Relaxed structures from a DFT study of Ga on Zn's site at the I2 stacking fault on (0001) in ZnO (P63mc)

They can include metastable forms and reference structures, such as a clean host or a free molecule. Learned potentials proposed many of the starting structures, and made any amorphous part.

A guest at one site (GaO120Zn119, charge +1), relaxed in r2SCAN:
240
Lattice="9.7068 -5.6042 0 0 11.2085 0 -1.6178 -0.934 26.0828" pbc="T T T"
O 4.853 -2.8 1.971
O 8.089 -2.803 1.971
O 0.001 0.001 1.975
O 3.235 0 1.98
O 6.469 0.001 1.975
O 1.617 2.802 1.98
O 4.853 2.802 1.98
O 8.087 2.801 1.971
O 0.001 5.604 1.971
O 3.235 5.603 1.975
O 6.469 5.604 1.971
O 1.616 8.408 1.971
Zn 6.47 -3.736 2.581
Zn 1.615 -0.936 2.586
Zn 4.854 -0.936 2.586
Zn 8.089 -0.934 2.579
Zn -0.003 1.868 2.587
Zn 3.235 1.868 2.582
Zn 6.473 1.868 2.586
Zn 1.616 4.673 2.586
Zn 4.853 4.673 2.586
Zn 8.087 4.67 2.579
Zn -0.001 7.472 2.581
Zn 3.235 7.474 2.579
O 6.47 -3.736 4.57
O 1.621 -0.932 4.582
O 4.848 -0.932 4.582
O 8.088 -0.933 4.567
O 0.003 1.871 4.582
O 3.235 1.868 4.586
O 6.467 1.871 4.582
O 1.616 4.666 4.582
O 4.853 4.666 4.582
O 8.089 4.671 4.567
O -0.001 7.472 4.57
O 3.235 7.472 4.567
Zn 4.852 -2.808 5.183
Zn 8.083 -2.798 5.183
Zn -0.006 -0.002 5.183
Zn 3.235 -0.004 5.163
Zn 6.475 -0.003 5.183
Zn 1.613 2.804 5.163
Zn 4.856 2.804 5.163
Zn 8.093 2.806 5.183
Zn -0.006 5.607 5.183
Zn 3.235 5.61 5.183
Zn 6.476 5.607 5.183
Zn 1.618 8.401 5.183
O 4.847 -2.792 7.168
O 8.1 -2.802 7.168
O 0.004 0.003 7.167
O 6.466 0.003 7.167
O 3.235 0.099 7.205
O 1.703 2.752 7.205
O 4.767 2.753 7.205
O 8.077 2.802 7.168
O 0.005 5.594 7.168
O 3.235 5.599 7.167
O 6.465 5.594 7.168
O 1.623 8.416 7.168
Zn 6.471 -3.736 7.794
Zn 1.596 -0.946 7.808
Zn 4.874 -0.946 7.808
Zn 8.087 -0.934 7.804
Zn -0.021 1.855 7.808
Ga 3.235 1.868 7.803
Zn 6.491 1.855 7.808
Zn 1.618 4.694 7.808
Zn 4.852 4.694 7.808
Zn 8.09 4.671 7.804
Zn -0.001 7.472 7.794
Zn 3.235 7.471 7.804
O 3.236 1.867 9.672
O 6.471 -3.737 9.766
O 1.62 -0.928 9.771
O 4.852 -0.927 9.771
O 8.091 -0.936 9.774
O 0.007 1.865 9.771
O 6.464 1.865 9.771
O 1.624 4.665 9.771
O 4.848 4.665 9.771
O 8.087 4.668 9.774
O 0 7.472 9.766
O 3.236 7.474 9.774
Zn 4.856 -2.805 10.418
Zn 8.086 -2.804 10.418
Zn -0.007 -0.005 10.426
Zn 3.236 -0.025 10.426
Zn 6.478 -0.005 10.426
Zn 1.597 2.814 10.427
Zn 4.875 2.814 10.426
Zn 8.092 2.8 10.418
Zn 0 5.607 10.418
Zn 3.236 5.612 10.426
Zn 6.472 5.607 10.418
Zn 1.615 8.404 10.418
O 4.855 -2.798 12.388
O 8.094 -2.807 12.388
O -0.001 -0.002 12.393
O 3.237 0.011 12.379
O 6.474 -0.002 12.393
O 1.629 2.795 12.379
O 4.844 2.795 12.379
O 8.086 2.798 12.389
O 0.006 5.601 12.388
O 3.237 5.605 12.393
O 6.467 5.601 12.389
O 1.618 8.41 12.388
Zn 8.085 -4.674 13.04
Zn 3.237 -1.866 13.036
Zn 6.477 -1.872 13.04
Zn 1.613 0.929 13.044
Zn 4.86 0.929 13.044
Zn 8.095 0.93 13.04
Zn 0.004 3.733 13.036
Zn 3.237 3.741 13.044
Zn 6.469 3.733 13.036
Zn 1.619 6.542 13.04
Zn 4.855 6.542 13.04
Zn -0.004 9.336 13.04
O 8.089 -4.673 15.011
O 3.237 -1.866 15.007
O 6.474 -1.87 15.011
O 1.619 0.933 15.011
O 4.854 0.933 15.011
O 8.092 0.931 15.011
O 0.005 3.733 15.007
O 3.237 3.734 15.011
O 6.469 3.733 15.007
O 1.62 6.538 15.011
O 4.854 6.538 15.011
O 0 9.338 15.011
Zn 6.473 -3.738 15.656
Zn 1.617 -0.937 15.654
Zn 4.856 -0.937 15.655
Zn 8.093 -0.937 15.653
Zn 0 1.866 15.655
Zn 3.237 1.867 15.656
Zn 6.474 1.866 15.655
Zn 1.619 4.671 15.655
Zn 4.855 4.671 15.655
Zn 8.087 4.667 15.653
Zn 0.001 7.471 15.656
Zn 3.237 7.474 15.653
O 6.473 -3.738 17.626
O 1.619 -0.936 17.624
O 4.855 -0.936 17.625
O 8.091 -0.936 17.624
O 0.001 1.866 17.624
O 3.237 1.867 17.626
O 6.473 1.866 17.625
O 1.619 4.669 17.625
O 4.855 4.669 17.625
O 8.089 4.668 17.624
O 0.001 7.471 17.626
O 3.237 7.472 17.624
Zn 8.09 -4.672 18.261
Zn 3.237 -1.869 18.262
Zn 6.473 -1.869 18.261
Zn 1.619 0.932 18.262
Zn 4.855 0.932 18.262
Zn 8.09 0.932 18.261
Zn 0.002 3.734 18.262
Zn 3.237 3.735 18.262
Zn 6.472 3.734 18.262
Zn 1.62 6.537 18.261
Zn 4.854 6.537 18.261
Zn 0.001 9.339 18.261
O 8.091 -4.671 20.236
O 3.237 -1.869 20.237
O 6.473 -1.869 20.236
O 1.619 0.933 20.236
O 4.854 0.933 20.236
O 8.09 0.933 20.236
O 0.001 3.735 20.237
O 3.237 3.735 20.236
O 6.472 3.735 20.236
O 1.619 6.537 20.236
O 4.854 6.537 20.236
O 0.001 9.34 20.236
Zn 6.473 -3.737 20.866
Zn 1.619 -0.935 20.867
Zn 4.855 -0.935 20.866
Zn 8.09 -0.935 20.866
Zn 0.001 1.867 20.867
Zn 3.236 1.867 20.867
Zn 6.472 1.867 20.866
Zn 1.619 4.669 20.866
Zn 4.854 4.669 20.866
Zn 8.09 4.669 20.866
Zn 0.001 7.472 20.866
Zn 3.237 7.472 20.866
O 6.472 -3.737 22.845
O 1.618 -0.934 22.846
O 4.854 -0.935 22.845
O 8.09 -0.935 22.845
O 0.001 1.867 22.846
O 3.235 1.867 22.846
O 6.471 1.867 22.845
O 1.618 4.669 22.845
O 4.853 4.669 22.845
O 8.089 4.67 22.845
O 0.001 7.472 22.845
O 3.236 7.472 22.845
Zn 8.09 -4.671 23.469
Zn 3.236 -1.868 23.469
Zn 6.471 -1.869 23.468
Zn 1.618 0.933 23.472
Zn 4.853 0.933 23.469
Zn 8.089 0.933 23.467
Zn 0.001 3.735 23.469
Zn 3.236 3.735 23.469
Zn 6.472 3.736 23.468
Zn 1.618 6.538 23.468
Zn 4.854 6.538 23.467
Zn 0.001 9.34 23.469
O 8.09 -4.67 25.453
O 3.234 -1.867 25.453
O 6.47 -1.868 25.452
O 1.617 0.934 25.457
O 4.852 0.934 25.453
O 8.089 0.934 25.45
O 0 3.735 25.453
O 3.235 3.735 25.453
O 6.472 3.737 25.452
O 1.617 6.537 25.452
O 4.853 6.538 25.45
O 0 9.341 25.453
Zn 3.236 -3.736 26.067
Zn 6.471 -3.737 26.067
Zn -1.618 -0.934 26.069
Zn 1.617 -0.935 26.072
Zn 4.852 -0.934 26.069
Zn 8.089 -0.934 26.067
Zn -0.001 1.868 26.072
Zn 3.236 1.868 26.072
Zn 6.471 1.868 26.066
Zn 1.617 4.669 26.069
Zn 4.853 4.67 26.067
Zn -0.001 7.472 26.067

A guest at one site (GaO120Zn119, charge +1), relaxed in r2SCAN:
240
Lattice="9.7068 -5.6042 0 0 11.2085 0 -1.6178 -0.934 26.0828" pbc="T T T"
Zn 3.233 -0.02 -0.002
Zn 1.595 2.816 -0.002
Zn 4.871 2.817 -0.002
O 3.234 0.013 1.948
O 1.625 2.799 1.948
O 4.842 2.799 1.948
O 4.851 -2.797 1.955
O 8.09 -2.801 1.954
O -0.001 0.003 1.958
O 6.468 0.003 1.958
O 8.085 2.803 1.955
O 0 5.605 1.955
O 3.234 5.606 1.958
O 6.467 5.605 1.955
O 1.616 8.412 1.955
Zn 6.469 -3.734 2.601
Zn 1.615 -0.931 2.604
Zn 4.852 -0.931 2.604
Zn 8.088 -0.932 2.602
Zn -0.002 1.87 2.604
Zn 3.234 1.871 2.622
Zn 6.469 1.87 2.604
Zn 1.616 4.673 2.604
Zn 4.851 4.673 2.604
Zn 8.086 4.672 2.602
Zn -0.002 7.475 2.601
Zn 3.234 7.476 2.602
O 6.47 -3.735 4.568
O 1.619 -0.931 4.569
O 4.851 -0.931 4.569
O 8.088 -0.932 4.569
O 0.001 1.871 4.569
O 3.235 1.87 4.579
O 6.468 1.871 4.569
O 1.617 4.669 4.569
O 4.853 4.669 4.569
O 8.089 4.672 4.569
O -0.001 7.474 4.568
O 3.235 7.474 4.569
Zn 4.853 -2.801 5.211
Zn 8.088 -2.801 5.211
Zn -0.001 0.002 5.212
Zn 3.235 -0.001 5.219
Zn 6.47 0.002 5.212
Zn 1.615 2.805 5.219
Zn 4.855 2.805 5.219
Zn 8.089 2.804 5.211
Zn -0.001 5.606 5.211
Zn 3.235 5.606 5.212
Zn 6.471 5.606 5.211
Zn 1.617 8.408 5.211
O 4.854 -2.802 7.182
O 8.09 -2.803 7.182
O 0.001 0 7.182
O 3.236 0 7.187
O 6.471 0 7.182
O 1.618 2.802 7.187
O 4.854 2.802 7.187
O 8.089 2.802 7.182
O 0.001 5.604 7.182
O 3.236 5.604 7.182
O 6.471 5.604 7.182
O 1.618 8.406 7.182
Zn 6.472 -3.736 7.818
Zn 1.617 -0.935 7.821
Zn 4.855 -0.935 7.821
Zn 8.09 -0.934 7.818
Zn -0.001 1.867 7.821
Zn 3.236 1.868 7.823
Zn 6.473 1.867 7.821
Zn 1.618 4.671 7.821
Zn 4.854 4.671 7.821
Zn 8.089 4.67 7.819
Zn 0 7.472 7.818
Zn 3.236 7.472 7.818
O 6.473 -3.737 9.793
O 1.619 -0.936 9.795
O 4.855 -0.936 9.795
O 8.09 -0.936 9.793
O 0.001 1.866 9.795
O 3.237 1.867 9.797
O 6.473 1.867 9.794
O 1.619 4.668 9.794
O 4.855 4.669 9.794
O 8.091 4.669 9.793
O 0.002 7.47 9.793
O 3.237 7.47 9.793
Zn 4.855 -2.804 10.425
Zn 8.09 -2.803 10.425
Zn 0.002 -0.002 10.427
Zn 3.237 -0.002 10.427
Zn 6.473 -0.002 10.425
Zn 1.619 2.8 10.427
Zn 4.856 2.801 10.426
Zn 8.091 2.801 10.425
Zn 0.001 5.603 10.425
Zn 3.237 5.603 10.425
Zn 6.473 5.603 10.425
Zn 1.619 8.404 10.425
O 4.854 -2.804 12.408
O 8.09 -2.804 12.409
O 0.002 -0.002 12.41
O 3.236 -0.002 12.41
O 6.472 -0.002 12.409
O 1.619 2.799 12.41
O 4.856 2.8 12.41
O 8.092 2.8 12.408
O 0.001 5.601 12.408
O 3.237 5.601 12.409
O 6.474 5.602 12.408
O 1.619 8.403 12.409
Zn 8.091 -4.672 13.035
Zn 3.237 -1.871 13.035
Zn 6.472 -1.87 13.034
Zn 1.619 0.932 13.039
Zn 4.854 0.932 13.035
Zn 8.091 0.932 13.033
Zn 0.001 3.733 13.035
Zn 3.237 3.733 13.035
Zn 6.474 3.734 13.034
Zn 1.619 6.535 13.034
Zn 4.855 6.536 13.033
Zn 0.002 9.338 13.035
O 8.091 -4.672 15.024
O 3.236 -1.87 15.024
O 6.471 -1.87 15.023
O 1.619 0.932 15.028
O 4.853 0.932 15.024
O 8.09 0.932 15.021
O 0.001 3.733 15.024
O 3.236 3.733 15.024
O 6.473 3.735 15.023
O 1.619 6.535 15.023
O 4.854 6.536 15.021
O 0.002 9.339 15.024
Zn 6.472 -3.738 15.639
Zn 1.619 -0.937 15.645
Zn 4.853 -0.936 15.641
Zn 8.09 -0.936 15.639
Zn 0 1.866 15.645
Zn 3.237 1.866 15.645
Zn 6.472 1.866 15.639
Zn 1.619 4.667 15.641
Zn 4.854 4.668 15.639
Zn 8.091 4.669 15.641
Zn 0.001 7.47 15.639
Zn 3.237 7.47 15.639
O 6.472 -3.738 17.626
O 1.617 -0.935 17.634
O 4.852 -0.934 17.629
O 8.09 -0.935 17.626
O 0 1.867 17.634
O 3.235 1.867 17.634
O 6.47 1.866 17.626
O 1.617 4.668 17.629
O 4.851 4.669 17.626
O 8.09 4.67 17.63
O -0.001 7.473 17.626
O 3.236 7.473 17.626
Zn 8.086 -4.672 18.241
Zn 3.237 -1.871 18.241
Zn 6.472 -1.87 18.234
Zn 1.618 0.933 18.236
Zn 4.856 0.932 18.241
Zn 8.089 0.933 18.236
Zn -0.001 3.738 18.241
Zn 3.236 3.738 18.241
Zn 6.47 3.735 18.234
Zn 1.618 6.538 18.234
Zn 4.853 6.537 18.236
Zn -0.002 9.337 18.241
O 8.091 -4.667 20.237
O 3.23 -1.866 20.237
O 6.469 -1.867 20.222
O 1.616 0.935 20.24
O 4.849 0.937 20.237
O 8.088 0.935 20.225
O -0.002 3.732 20.237
O 3.235 3.732 20.237
O 6.47 3.737 20.222
O 1.616 6.538 20.222
O 4.852 6.539 20.225
O 0.003 9.342 20.237
Zn 6.465 -3.732 20.838
Zn 1.616 -0.938 20.817
Zn 4.857 -0.936 20.838
Zn 8.082 -0.931 20.838
Zn -0.005 1.871 20.817
Zn 3.238 1.871 20.817
Zn 6.475 1.872 20.838
Zn 1.616 4.676 20.838
Zn 4.857 4.673 20.838
Zn 8.083 4.668 20.838
Zn -0.001 7.467 20.838
Zn 3.234 7.467 20.838
O 6.48 -3.734 22.823
O 4.846 -0.929 22.822
O 8.092 -0.942 22.823
O 6.457 1.87 22.823
O 1.615 4.666 22.822
O 4.846 4.662 22.823
O 8.091 4.675 22.822
O 0.004 7.484 22.823
O 3.227 7.484 22.823
O 1.615 -0.834 22.86
O 0.083 1.821 22.86
O 3.148 1.821 22.86
Zn 8.087 0.936 23.449
Zn 4.851 6.54 23.449
Zn 8.066 -4.681 23.462
Zn 3.254 -1.878 23.463
Zn 6.468 -1.865 23.458
Ga 1.615 0.936 23.457
Zn 4.871 0.924 23.463
Zn 6.47 3.739 23.458
Zn -0.002 3.762 23.463
Zn 3.233 3.762 23.463
Zn 1.615 6.539 23.458
Zn -0.023 9.331 23.463
O 1.615 0.937 25.326
O 8.094 -4.669 25.425
O 3.231 -1.858 25.426
O 6.47 -1.866 25.428
O 4.844 0.935 25.426
O 8.087 0.937 25.421
O 0.003 3.733 25.426
O 3.228 3.734 25.426
O 6.467 3.738 25.428
O 1.615 6.543 25.428
O 4.851 6.541 25.421
O 0 9.35 25.426
Zn 3.235 -3.736 26.071
Zn 6.466 -3.734 26.071
Zn 4.857 -0.935 26.078
Zn 8.086 -0.928 26.071
Zn 6.472 1.87 26.072
Zn 1.615 4.68 26.078
Zn 4.852 4.676 26.071
Zn 8.08 4.669 26.078
Zn -0.005 7.473 26.071

A guest at one site (GaO120Zn119, charge +1), relaxed in r2SCAN:
240
Lattice="9.7068 -5.6042 0 0 11.2085 0 -1.6178 -0.934 26.0828" pbc="T T T"
O 0.001 0 1.85
O 8.092 -2.809 1.95
O 3.229 0.002 1.949
O 6.472 0 1.945
O 1.616 2.795 1.949
O 8.095 2.808 1.95
O 3.236 5.604 1.945
O 6.479 5.606 1.95
O 1.614 8.412 1.95
O 4.853 -2.801 1.952
O 4.855 2.803 1.952
O 0.001 5.603 1.952
Zn 6.466 -3.732 2.602
Zn 1.639 -0.945 2.605
Zn 4.857 -0.933 2.595
Zn 8.087 -0.932 2.595
Zn 0.001 1.891 2.605
Zn 3.243 1.872 2.602
Zn 6.471 1.865 2.595
Zn 1.621 4.672 2.595
Zn 4.851 4.671 2.595
Zn 8.07 4.659 2.605
Zn 0.001 7.465 2.602
Zn 3.237 7.469 2.595
O 6.473 -3.736 4.565
O 1.609 -0.928 4.554
O 4.852 -0.933 4.561
O 8.09 -0.937 4.561
O 0.001 1.858 4.554
O 3.236 1.868 4.565
O 6.474 1.87 4.561
O 1.618 4.668 4.561
O 4.857 4.672 4.562
O 8.099 4.676 4.554
O 0.001 7.474 4.565
O 3.234 7.474 4.561
Zn 4.853 -2.801 5.209
Zn 8.09 -2.802 5.211
Zn 0.001 0 5.228
Zn 3.236 0.001 5.211
Zn 6.472 0 5.208
Zn 1.619 2.802 5.211
Zn 4.856 2.803 5.209
Zn 8.09 2.802 5.211
Zn 0.001 5.603 5.209
Zn 3.236 5.605 5.208
Zn 6.472 5.605 5.211
Zn 1.618 8.407 5.211
O 4.854 -2.802 7.176
O 8.091 -2.803 7.176
O 0 0 7.186
O 3.234 -0.001 7.176
O 6.472 0 7.175
O 1.616 2.801 7.176
O 4.854 2.802 7.176
O 8.09 2.805 7.176
O 0 5.605 7.176
O 3.236 5.605 7.175
O 6.474 5.603 7.176
O 1.618 8.409 7.176
Zn 6.472 -3.736 7.818
Zn 1.62 -0.935 7.826
Zn 4.854 -0.934 7.818
Zn 8.089 -0.934 7.818
Zn 0 1.87 7.826
Zn 3.236 1.868 7.818
Zn 6.472 1.868 7.818
Zn 1.618 4.671 7.818
Zn 4.854 4.671 7.818
Zn 8.087 4.669 7.826
Zn 0 7.473 7.818
Zn 3.236 7.472 7.818
O 6.471 -3.736 9.789
O 1.618 -0.934 9.794
O 4.853 -0.933 9.788
O 8.089 -0.934 9.788
O 0 1.869 9.794
O 3.236 1.869 9.789
O 6.472 1.868 9.788
O 1.618 4.67 9.788
O 4.854 4.671 9.788
O 8.089 4.67 9.794
O 0 7.473 9.789
O 3.235 7.473 9.789
Zn 4.853 -2.801 10.426
Zn 8.088 -2.801 10.429
Zn 0 0 10.431
Zn 3.237 0.001 10.429
Zn 6.471 0 10.427
Zn 1.619 2.803 10.429
Zn 4.854 2.803 10.426
Zn 8.089 2.801 10.429
Zn 0 5.604 10.426
Zn 3.236 5.605 10.427
Zn 6.47 5.605 10.429
Zn 1.618 8.406 10.429
O 4.853 -2.802 12.406
O 8.088 -2.802 12.408
O 0 0 12.41
O 3.236 0.001 12.407
O 6.471 0 12.406
O 1.618 2.802 12.407
O 4.854 2.803 12.406
O 8.089 2.802 12.408
O 0 5.604 12.406
O 3.235 5.605 12.406
O 6.471 5.605 12.407
O 1.617 8.406 12.408
Zn 8.088 -4.67 13.041
Zn 3.235 -1.868 13.039
Zn 6.47 -1.868 13.039
Zn 1.618 0.935 13.04
Zn 4.854 0.935 13.039
Zn 8.089 0.933 13.039
Zn 0 3.736 13.039
Zn 3.236 3.737 13.039
Zn 6.471 3.737 13.04
Zn 1.617 6.538 13.039
Zn 4.853 6.539 13.039
Zn -0.001 9.34 13.041
O 8.088 -4.671 15.024
O 3.235 -1.868 15.023
O 6.471 -1.868 15.023
O 1.617 0.934 15.024
O 4.854 0.935 15.023
O 8.089 0.934 15.023
O -0.001 3.736 15.023
O 3.236 3.736 15.022
O 6.472 3.737 15.023
O 1.617 6.538 15.023
O 4.853 6.539 15.023
O -0.001 9.341 15.024
Zn 6.471 -3.736 15.647
Zn 1.617 -0.934 15.648
Zn 4.853 -0.934 15.645
Zn 8.088 -0.934 15.646
Zn -0.001 1.868 15.647
Zn 3.235 1.868 15.647
Zn 6.471 1.869 15.647
Zn 1.618 4.67 15.645
Zn 4.854 4.671 15.647
Zn -0.001 7.472 15.647
Zn 3.235 7.472 15.647
Zn 8.089 4.67 15.651
O 6.471 -3.737 17.631
O 1.616 -0.934 17.631
O 4.853 -0.934 17.628
O 8.088 -0.933 17.63
O -0.001 1.867 17.631
O 3.234 1.868 17.63
O 6.471 1.869 17.63
O 1.617 4.67 17.628
O 4.854 4.67 17.63
O 8.088 4.67 17.635
O -0.001 7.473 17.631
O 3.236 7.472 17.63
Zn 3.235 -1.868 18.245
Zn 6.47 -1.868 18.245
Zn 1.617 0.934 18.247
Zn 4.853 0.934 18.245
Zn 8.088 0.935 18.247
Zn 0 3.736 18.245
Zn 3.235 3.736 18.245
Zn 1.617 6.538 18.245
Zn 4.853 6.538 18.247
Zn 8.088 -4.67 18.25
Zn 6.47 3.736 18.25
Zn 0 9.34 18.25
O 8.089 -4.67 20.24
O 3.234 -1.867 20.232
O 6.47 -1.87 20.232
O 1.616 0.933 20.236
O 4.855 0.934 20.232
O 8.089 0.935 20.236
O 0.001 3.735 20.232
O 3.237 3.737 20.232
O 6.471 3.736 20.24
O 1.616 6.538 20.232
O 4.855 6.537 20.236
O 0 9.34 20.241
Zn 6.469 -3.734 20.847
Zn 1.62 -0.934 20.847
Zn 4.853 -0.934 20.843
Zn 8.089 -0.935 20.841
Zn 0.002 1.87 20.847
Zn 3.237 1.869 20.841
Zn 6.47 1.865 20.847
Zn 1.618 4.67 20.843
Zn 4.851 4.671 20.848
Zn 8.089 4.67 20.842
Zn 0.001 7.47 20.847
Zn 3.234 7.473 20.841
O 6.475 -3.738 22.843
O 1.614 -0.937 22.843
O 4.854 -0.934 22.831
O 8.089 -0.933 22.828
O -0.004 1.867 22.843
O 3.235 1.868 22.828
O 6.47 1.872 22.843
O 1.618 4.67 22.831
O 4.857 4.667 22.843
O 8.089 4.67 22.846
O 0.001 7.476 22.843
O 3.236 7.472 22.828
Zn 8.089 -4.666 23.423
Zn 3.24 -1.872 23.444
Zn 6.472 -1.862 23.444
Zn 1.623 0.937 23.444
Zn 4.848 0.931 23.444
Zn 8.089 0.928 23.444
Zn 0 3.742 23.444
Zn 3.231 3.733 23.444
Zn 6.468 3.734 23.424
Zn 1.623 6.536 23.444
Zn 4.849 6.541 23.445
Zn 0.004 9.338 23.423
O 3.225 -1.868 25.429
O 6.478 -1.878 25.429
O 1.614 0.931 25.428
O 4.859 0.944 25.429
O 8.09 0.94 25.429
O -0.005 3.726 25.429
O 3.248 3.736 25.43
O 1.613 6.548 25.429
O 4.859 6.535 25.429
O 8.09 -4.769 25.466
O 6.557 3.785 25.466
O -0.085 9.39 25.466
Zn 3.238 -3.737 26.065
Zn 6.451 -3.725 26.069
Ga -1.617 -0.934 26.063
Zn 1.639 -0.922 26.069
Zn 4.854 -0.934 26.056
Zn 6.472 1.844 26.069
Zn 0.021 1.88 26.069
Zn 3.235 1.867 26.065
Zn -1.617 4.672 26.065
Zn 1.618 4.67 26.056
Zn 4.834 4.682 26.069
Zn 0 7.448 26.069
